Relaxed point defects in Sn2SiSe4 (P212121)

Each is one defect in a periodic cell, named by the atoms that it adds and removes. Nearby atoms may have rearranged, and its site needn't be the most stable one. Unless it was free, the lattice is the bulk crystal's, which may come from another functional.

Sb in place of one Se atom (SbSe31Si8Sn16, charge -1), loosely relaxed in r2SCAN+rVV10:
56
Lattice="0 9.7007 -6.2723 0 9.7007 6.2723 12.9316 0 0" pbc="T T T"
Sn 0.603 9.929 -4.45
Sn 3.537 7.08 -4.404
Si 5.214 11.858 -4.064
Se 7.353 7.147 -3.171
Se 3.68 10.381 -3.218
Se 0.725 13.008 -3.198
Se 0.872 7.372 -3.095
Se 10.901 10.383 -3.141
Se 7.195 11.198 -3.09
Se 10.131 13.862 -3.077
Sb 4.34 14.054 -3.123
Si 11.662 12.396 -2.286
Sn 9.952 7.513 -1.86
Sn 7.055 4.572 -1.781
Sn 6.928 14.262 -1.808
Sn 5.838 9.481 -1.355
Sn 3.017 2.665 -1.277
Sn 2.873 12.376 -1.264
Si 1.226 7.579 -0.862
Si 1.26 17.248 -0.846
Se 12.057 2.521 -0.061
Se 5.741 6.359 -0.081
Se 2.72 9.088 -0.148
Se 12.031 12.247 -0.054
Se 2.81 18.713 -0.062
Se 5.632 2.195 -0.033
Se 2.043 5.588 0.002
Se 8.474 9.009 -0.015
Se 2.028 15.256 0.044
Se 5.768 16.068 -0.033
Se 8.474 18.707 -0.017
Se 9.273 5.539 0.057
Se 12.161 8.16 0.082
Se 5.539 11.997 0.052
Se 9.348 15.278 0.127
Se 12.212 17.895 0.07
Si 7.724 7.001 0.845
Si 7.761 16.693 0.877
Sn 9.407 2.18 1.299
Sn 12.38 5.078 1.328
Sn 9.425 11.908 1.275
Sn 12.363 14.812 1.36
Sn 0.596 9.935 1.757
Sn 3.569 7.017 1.872
Si 5.225 11.831 2.279
Se 7.402 7.128 3.077
Se 3.657 10.397 3.073
Se 10.903 10.395 3.12
Se 0.758 13.022 3.065
Se 4.486 13.854 3.131
Se 0.927 7.371 3.196
Se 7.214 11.195 3.182
Se 10.155 13.857 3.211
Si 11.705 12.387 3.98
Sn 9.986 7.478 4.437
Sn 5.905 9.378 4.87

Sb in place of one Se atom (SbSe31Si8Sn16, charge +1), loosely relaxed in r2SCAN+rVV10:
56
Lattice="0 9.7007 -6.2723 0 9.7007 6.2723 12.9316 0 0" pbc="T T T"
Sn 3.471 7.025 -4.445
Sn 0.596 9.829 -4.332
Si 5.276 11.759 -3.994
Se 7.353 7.047 -3.219
Se 10.946 10.385 -3.14
Se 7.344 11.269 -3.115
Se 0.806 12.987 -3.135
Se 4.449 13.746 -3.137
Se 10.16 13.839 -3.059
Se 0.832 7.272 -3.05
Sb 3.636 10.033 -2.906
Si 11.72 12.391 -2.275
Sn 10.069 7.413 -1.84
Sn 6.24 9.196 -1.808
Sn 6.979 14.261 -1.766
Sn 6.935 4.48 -1.624
Sn 2.904 2.657 -1.357
Sn 3.157 12.361 -1.053
Si 1.219 17.312 -0.865
Si 1.195 7.489 -0.812
Se 5.641 6.672 -0.229
Se 12.166 2.573 -0.05
Se 2.743 8.963 -0.053
Se 8.374 9.055 -0.135
Se 1.934 15.275 -0.068
Se 5.662 16.096 -0.136
Se 5.565 2.318 0.035
Se 2.041 5.513 0.041
Se 5.754 11.905 0.046
Se 12 12.248 -0.03
Se 9.201 15.257 0.044
Se 8.402 18.737 -0.022
Se 2.785 18.752 -0.048
Se 9.219 5.604 0.137
Se 12.134 8.138 0.093
Se 12.172 17.968 0.065
Si 7.641 7.064 0.83
Si 7.644 16.728 0.782
Sn 9.592 2.226 1.214
Sn 9.384 11.992 1.337
Sn 12.346 14.834 1.287
Sn 12.466 5.087 1.465
Sn 0.492 10.069 1.736
Sn 3.473 7.064 1.908
Si 5.275 11.889 2.251
Se 7.267 7.191 3.047
Se 3.681 10.433 2.967
Se 0.742 13.045 3.024
Se 4.489 13.885 3.132
Se 0.869 7.506 3.175
Se 10.897 10.447 3.157
Se 7.232 11.307 3.28
Se 10.133 13.919 3.272
Si 11.702 12.453 4.01
Sn 9.902 7.555 4.415
Sn 5.819 9.48 4.878

Sb in place of one Se atom (SbSe31Si8Sn16, charge +3), loosely relaxed in r2SCAN+rVV10:
56
Lattice="0 9.7007 -6.2723 0 9.7007 6.2723 12.9316 0 0" pbc="T T T"
Sn 0.484 10.029 -4.516
Sn 3.3 7.138 -4.326
Si 5.38 12.131 -3.832
Se 3.81 10.586 -3.29
Se 7.522 7.098 -3.231
Se 10.854 10.27 -3.177
Se 0.617 12.983 -3.215
Se 0.78 7.395 -3.095
Se 9.928 13.654 -3.091
Se 4.308 14.066 -3.074
Si 11.583 12.276 -2.297
Sb 7.542 12.086 -2.029
Sn 7.141 4.485 -1.916
Sn 6.688 14.819 -1.908
Sn 10.054 7.387 -1.817
Sn 5.6 8.836 -1.46
Sn 3.091 2.75 -1.415
Sn 2.82 12.327 -1.312
Si 1.211 7.531 -0.868
Si 1.251 17.251 -0.831
Se 2.816 9 -0.209
Se 9.171 15.112 -0.154
Se 5.653 6.255 -0.141
Se 8.345 8.881 -0.098
Se 5.45 11.589 -0.093
Se 12.029 12.187 -0.07
Se 8.561 18.631 -0.054
Se 12.075 2.661 -0.045
Se 2.046 15.261 0.028
Se 2.757 18.743 -0.023
Se 9.23 5.403 0.094
Se 1.897 5.529 0.07
Se 12.192 8.188 0.112
Se 5.7 16.066 0.085
Se 12.165 17.825 0.083
Se 5.868 2.445 0.227
Si 7.664 6.882 0.751
Si 7.807 16.64 0.811
Sn 9.584 2.102 1.058
Sn 9.495 11.834 1.258
Sn 12.38 14.776 1.295
Sn 12.371 5.346 1.5
Sn 3.472 7.101 1.847
Sn 0.577 10.045 1.794
Si 5.323 11.732 2.229
Se 4.573 13.795 2.928
Se 7.325 7.27 2.997
Se 3.747 10.334 3.084
Se 10.989 10.358 3.145
Se 0.775 13.021 3.072
Se 10.15 13.824 3.147
Se 0.916 7.46 3.196
Se 7.277 11.134 3.213
Si 11.705 12.394 3.983
Sn 10.131 7.509 4.424
Sn 5.9 9.611 5.113

Sb in place of one Se atom (SbSe31Si8Sn16, atomic moments summing to 0.6 μB), relaxed in r2SCAN+rVV10:
56
Lattice="0 9.7007 -6.2723 0 9.7007 6.2723 12.9316 0 0" pbc="T T T"
Sn 3.462 7.093 -4.443
Sn 0.582 9.922 -4.422
Si 5.256 11.819 -4.04
Se 7.343 7.153 -3.188
Se 0.766 13.007 -3.164
Se 0.836 7.342 -3.07
Sb 3.568 10.14 -3.095
Se 10.918 10.394 -3.119
Se 7.277 11.265 -3.098
Se 4.453 13.801 -3.129
Se 10.146 13.861 -3.057
Si 11.695 12.403 -2.268
Sn 10.007 7.463 -1.837
Sn 7 14.294 -1.783
Sn 7.017 4.564 -1.745
Sn 6.056 9.383 -1.497
Sn 2.974 2.679 -1.347
Sn 3.088 12.334 -1.132
Si 1.181 17.278 -0.878
Si 1.222 7.513 -0.834
Se 12.116 2.537 -0.052
Se 5.689 6.492 -0.141
Se 1.939 15.27 -0.065
Se 5.692 16.099 -0.088
Se 2.741 18.741 -0.095
Se 5.64 2.375 0.001
Se 2.029 5.514 0.011
Se 2.778 8.957 -0.04
Se 8.478 9.007 -0.023
Se 5.7 11.925 0.044
Se 12.035 12.258 -0.035
Se 8.441 18.726 -0.011
Se 9.234 5.541 0.1
Se 12.166 8.164 0.074
Se 9.229 15.258 0.079
Se 12.135 17.905 0.066
Si 7.674 16.724 0.843
Si 7.681 7.01 0.851
Sn 9.483 2.199 1.268
Sn 9.434 11.938 1.305
Sn 12.374 14.848 1.324
Sn 12.406 5.067 1.39
Sn 0.548 9.995 1.762
Sn 3.484 7.016 1.888
Si 5.269 11.846 2.266
Se 3.687 10.401 3.015
Se 0.758 13.04 3.046
Se 7.295 7.162 3.072
Se 10.917 10.417 3.145
Se 4.491 13.865 3.082
Se 0.84 7.442 3.16
Se 7.24 11.234 3.232
Se 10.144 13.878 3.242
Si 11.711 12.422 3.996
Sn 9.936 7.519 4.43
Sn 5.869 9.495 4.927

Sb in place of one Se atom (SbSe31Si8Sn16, charge +2, atomic moments summing to 0.6 μB), loosely relaxed in r2SCAN+rVV10:
56
Lattice="0 9.7007 -6.2723 0 9.7007 6.2723 12.9316 0 0" pbc="T T T"
Sn 3.553 6.965 -4.441
Sn 0.58 9.806 -4.361
Si 5.273 11.784 -3.954
Se 7.35 7.013 -3.215
Se 10.962 10.391 -3.152
Se 0.802 13.011 -3.175
Se 4.474 13.809 -3.177
Se 0.858 7.269 -3.071
Se 7.342 11.282 -3.089
Se 10.172 13.849 -3.049
Sb 3.631 9.952 -2.917
Si 11.731 12.395 -2.277
Sn 10.066 7.421 -1.839
Sn 6.274 9.159 -1.832
Sn 7.03 14.27 -1.749
Sn 6.896 4.441 -1.574
Sn 2.862 2.646 -1.304
Sn 3.064 12.512 -1.2
Si 1.266 17.252 -0.871
Si 1.185 7.52 -0.836
Se 5.642 6.687 -0.233
Se 2.719 9.05 -0.109
Se 8.364 9.069 -0.124
Se 5.684 16.123 -0.139
Se 2.825 18.691 -0.052
Se 12.164 2.569 -0.037
Se 2.038 5.562 0.032
Se 5.582 11.988 0.045
Se 12.041 12.233 -0.033
Se 2.002 15.205 -0.012
Se 8.438 18.743 -0.018
Se 5.532 2.255 0.062
Se 9.212 5.609 0.131
Se 12.128 8.151 0.089
Se 9.215 15.255 0.052
Se 12.216 17.895 0.06
Si 7.643 7.071 0.838
Si 7.672 16.743 0.792
Sn 9.585 2.241 1.217
Sn 9.4 12.002 1.334
Sn 12.328 14.801 1.323
Sn 12.448 5.117 1.433
Sn 0.464 10.051 1.775
Sn 3.495 7.126 1.861
Si 5.208 11.911 2.266
Se 3.655 10.43 3.022
Se 0.747 13.008 3.033
Se 7.28 7.189 3.057
Se 0.892 7.445 3.176
Se 10.879 10.437 3.167
Se 7.196 11.344 3.239
Se 4.444 13.893 3.203
Se 10.145 13.915 3.279
Si 11.702 12.436 4.024
Sn 9.924 7.551 4.412
Sn 5.847 9.448 4.843
